Relaxed surfaces of K7Mo3O13 (P-1)

Miller indices refer to the conventional cell with roughly a = 7.8 Å, b = 6.0 Å, c = 18.7 Å, alpha = 93.0°, beta = 92.0°, gamma = 90.2°. A slab's termination, or an adsorbate's site, needn't be the most stable one. Unless it was free, the lattice is the bulk crystal's, which may come from another functional.

A (100) slab (14 K, 6 Mo and 26 O atoms, net moment 2 μB), relaxed in r2SCAN+U with the first 18 atoms held:
46
Lattice="5.9612 0 0 0.9458 18.5762 0 0 0 23.4642" pbc="T T F"
Mo 4.989 10.046 8.905
O 4.511 0.596 9.02
O 5.955 4.778 9.01
O 4.572 16.419 8.97
K 1.684 0.802 9.225
O 2.556 5.39 10.242
O 1.971 8.634 10.306
K 2.073 11.734 10.344
K 2.533 15.42 10.422
K 4.374 3.157 10.542
K 4.834 6.843 10.62
O 4.936 9.942 10.658
O 4.351 13.187 10.722
K 5.223 17.774 11.739
O 2.396 17.98 11.945
O 2.335 2.157 11.995
O 0.952 13.798 11.954
Mo 1.918 8.531 12.059
O 5.159 17.647 6.513
K 2.918 16.022 6.698
K 4.796 6.052 7.062
O 2.113 5.973 7.425
K 1.99 8.764 7.749
O 1.94 14.113 8.148
O 5.015 8.396 8.177
Mo 5.647 17.608 8.195
O 3.589 10.914 8.296
K 5.231 13.466 8.261
O 2.373 3.242 8.419
O 6.411 10.949 8.385
O 1.397 17.162 8.382
Mo 1.755 4.847 8.766
Mo 5.152 13.729 12.199
O 4.535 15.334 12.545
O 5.51 1.415 12.582
O 0.495 7.628 12.579
K 1.676 5.109 12.703
O 3.318 7.662 12.669
Mo 1.26 0.968 12.769
O 4.968 4.466 12.816
O 1.892 10.18 12.788
K 4.916 9.812 13.216
O 4.792 12.603 13.54
K 2.11 12.526 13.903
K 3.99 2.556 14.267
O 1.748 0.93 14.451

A (100) slab with H added as an adsorbate (1 H, 14 K, 6 Mo and 26 O atoms, net moment 1 μB), relaxed in r2SCAN+U with the first 14 atoms held:
47
Lattice="5.9612 0 0 0.9458 18.5762 0 0 0 23.4642" pbc="T T F"
O 5.159 17.647 6.513
K 2.918 16.022 6.698
K 4.796 6.052 7.062
O 2.113 5.973 7.425
K 1.99 8.764 7.749
O 1.94 14.113 8.148
O 5.015 8.396 8.177
Mo 5.647 17.608 8.195
O 3.589 10.914 8.296
K 5.231 13.466 8.261
O 2.373 3.242 8.419
O 6.411 10.949 8.385
O 1.397 17.162 8.382
Mo 1.755 4.847 8.766
Mo 4.989 10.041 8.902
O 5.951 4.873 9.018
O 4.684 16.328 8.965
O 4.431 0.543 9.099
K 1.583 0.846 9.548
K 4.368 3.057 10.039
O 2.635 5.366 10.207
K 2.103 11.839 10.213
O 2.07 8.64 10.294
K 2.613 15.523 10.481
K 4.899 6.985 10.59
O 4.952 9.902 10.657
O 4.403 13.161 10.776
O 0.603 2.584 11.447
K 5.345 17.49 11.662
O 2.906 18.081 11.808
O 1.042 13.753 11.947
Mo 2.017 8.548 12.05
Mo 5.251 13.642 12.247
H 2.085 18.275 12.276
O 0.618 7.605 12.56
O 3.431 7.688 12.669
O 4.614 15.207 12.708
O 1.947 10.185 12.78
O 4.189 3.274 12.899
K 2.266 5.139 12.926
Mo 5.762 2.458 13.014
K 5.042 9.79 13.24
O 5.424 0.75 13.386
O 4.952 12.47 13.562
K 2.721 1.079 13.868
K 2.245 12.509 13.884
O 0.886 3.15 14.218

A (100) slab with H added as an adsorbate (1 H, 14 K, 6 Mo and 26 O atoms, net moment 1 μB), relaxed in r2SCAN+U with the first 14 atoms held:
47
Lattice="5.9612 0 0 0.9458 18.5762 0 0 0 23.4642" pbc="T T F"
O 5.159 17.647 6.513
K 2.918 16.022 6.698
K 4.796 6.052 7.062
O 2.113 5.973 7.425
K 1.99 8.764 7.749
O 1.94 14.113 8.148
O 5.015 8.396 8.177
Mo 5.647 17.608 8.195
O 3.589 10.914 8.296
K 5.231 13.466 8.261
O 2.373 3.242 8.419
O 6.411 10.949 8.385
O 1.397 17.162 8.382
Mo 1.755 4.847 8.766
Mo 4.989 10.039 8.902
O 5.952 4.853 9.034
O 4.655 16.358 8.985
O 4.435 0.553 9.069
K 1.653 0.913 9.106
O 2.599 5.422 10.202
K 2.079 11.761 10.245
O 2.081 8.712 10.338
K 2.498 15.471 10.379
K 4.376 3.23 10.584
K 4.773 6.933 10.668
O 4.955 9.939 10.659
O 4.291 13.219 10.749
O 1.288 2.624 11.252
K 5.049 17.69 11.679
O 2.503 18.418 11.782
O 0.925 13.838 11.904
Mo 1.954 8.62 12.092
Mo 5.133 13.747 12.203
Mo 0.964 1.377 12.457
K 1.503 5.067 12.605
O 0.527 7.698 12.567
O 4.476 15.325 12.608
O 5.163 1.262 12.659
O 3.351 7.783 12.759
O 1.872 10.273 12.799
O 4.651 4.657 12.879
H 4.51 5.581 13.114
K 4.969 9.883 13.23
O 4.832 12.608 13.546
K 2.124 12.603 13.856
O 1.723 1.857 13.979
K 4.149 2.765 14.459

A (100) slab (14 K, 6 Mo and 26 O atoms, net moment 2 μB), relaxed in r2SCAN+U with the first 14 atoms held:
46
Lattice="5.9612 0 0 0.9458 18.5762 0 0 0 23.4642" pbc="T T F"
O 5.159 17.647 6.513
K 2.918 16.022 6.698
K 4.796 6.052 7.062
O 2.113 5.973 7.425
K 1.99 8.764 7.749
O 1.94 14.113 8.148
O 5.015 8.396 8.177
Mo 5.647 17.608 8.195
O 3.589 10.914 8.296
K 5.231 13.466 8.261
O 2.373 3.242 8.419
O 6.411 10.949 8.385
O 1.397 17.162 8.382
Mo 1.755 4.847 8.766
Mo 4.989 10.037 8.905
O 5.952 4.847 9.023
O 4.652 16.363 8.986
O 4.438 0.557 9.068
K 1.651 0.911 9.112
O 2.604 5.42 10.199
K 2.079 11.772 10.236
O 2.056 8.736 10.336
K 2.503 15.463 10.373
K 4.378 3.174 10.455
O 4.948 9.952 10.662
K 4.792 6.878 10.763
O 4.287 13.242 10.758
O 1.283 2.665 11.225
K 5.053 17.722 11.692
O 2.518 18.486 11.824
O 0.923 13.877 11.902
Mo 1.948 8.672 12.092
Mo 5.132 13.781 12.207
Mo 0.958 1.452 12.459
O 5.156 1.319 12.649
K 1.581 5.131 12.62
O 0.531 7.752 12.598
O 4.47 15.36 12.605
O 4.812 4.526 12.766
O 3.341 7.835 12.759
O 1.875 10.333 12.782
K 4.963 9.92 13.231
O 4.84 12.652 13.557
K 2.126 12.642 13.851
O 1.703 1.972 13.979
K 4.151 2.764 14.496
